Relaxed structures: P-3m1 Ge2Sb2Te5(0001) on P-3m1 BaMg2Sb2(0001)

4 cells of Ge2Sb2Te5(0001) on 3 of BaMg2Sb2(0001), with [2-1-10] along [1-100]; the film is strained by −2.5% and −2.5% in the plane and +2.6% along its normal. The learned potential PET-MAD placed the film on the substrate, for up to three pairs of terminations. DFT then relaxed up to 6 Å on each side of the interface, with the rest of the substrate held and the rest of the film rigid, and the same atoms of each slab alone.

The strained slab of P-3m1 Ge2Sb2Te5(0001) alone (16 Ge, 16 Sb and 40 Te atoms), relaxed in r2SCAN+rVV10:
72
Lattice="0 8.2721 0 -7.1638 -4.136 0 0 0 46.08" pbc="T T F"
Te -5.992 -2.048 6.87
Te -2.41 0.021 6.871
Te -5.992 2.088 6.871
Te -2.41 4.156 6.87
Sb -3.622 -2.081 8.619
Sb -0.04 -0.013 8.62
Sb -3.622 2.056 8.62
Sb -0.04 4.123 8.619
Te -4.8 0.017 10.68
Te -1.218 2.085 10.681
Te -4.799 4.153 10.681
Te -1.218 6.221 10.68
Ge -6.006 -2.073 12.389
Ge -2.424 -0.005 12.389
Ge -6.006 2.063 12.389
Ge -2.424 4.131 12.389
Te -3.617 -2.07 14.149
Te -0.035 -0.002 14.149
Te -3.617 2.066 14.149
Te -0.035 4.134 14.149
Ge -4.813 -0.006 15.909
Ge -1.231 2.062 15.909
Ge -4.813 4.13 15.909
Ge -1.231 6.198 15.909
Te -6.005 -2.071 17.609
Te -2.424 -0.003 17.609
Te -6.005 2.065 17.609
Te -2.424 4.133 17.609
Sb -3.617 -2.074 19.69
Sb -0.035 -0.006 19.69
Sb -3.617 2.063 19.69
Sb -0.035 4.131 19.69
Te -4.811 -0.003 21.439
Te -1.229 2.065 21.439
Te -4.811 4.133 21.439
Te -1.229 6.201 21.439
Te -6.004 -2.071 24.639
Te -2.422 -0.003 24.639
Te -6.004 2.065 24.639
Te -2.422 4.133 24.639
Sb -3.616 -2.07 26.391
Sb -0.034 -0.002 26.391
Sb -3.616 2.066 26.391
Sb -0.034 4.134 26.391
Te -4.811 -0.003 28.473
Te -1.229 2.065 28.473
Te -4.811 4.133 28.473
Te -1.229 6.201 28.473
Ge -6.006 -2.073 30.174
Ge -2.424 -0.005 30.174
Ge -6.006 2.063 30.174
Ge -2.424 4.131 30.174
Te -3.617 -2.07 31.934
Te -0.035 -0.002 31.934
Te -3.617 2.066 31.934
Te -0.035 4.134 31.934
Ge -4.813 -0.006 33.695
Ge -1.231 2.062 33.695
Ge -4.813 4.13 33.695
Ge -1.231 6.198 33.695
Te -6.004 -2.068 35.392
Te -2.422 0 35.392
Te -6.004 2.068 35.392
Te -2.422 4.136 35.392
Sb -3.611 -2.071 37.461
Sb -0.029 -0.003 37.461
Sb -3.611 2.065 37.461
Sb -0.029 4.133 37.461
Te -4.807 -0.001 39.214
Te -1.225 2.067 39.214
Te -4.807 4.135 39.214
Te -1.225 6.203 39.214
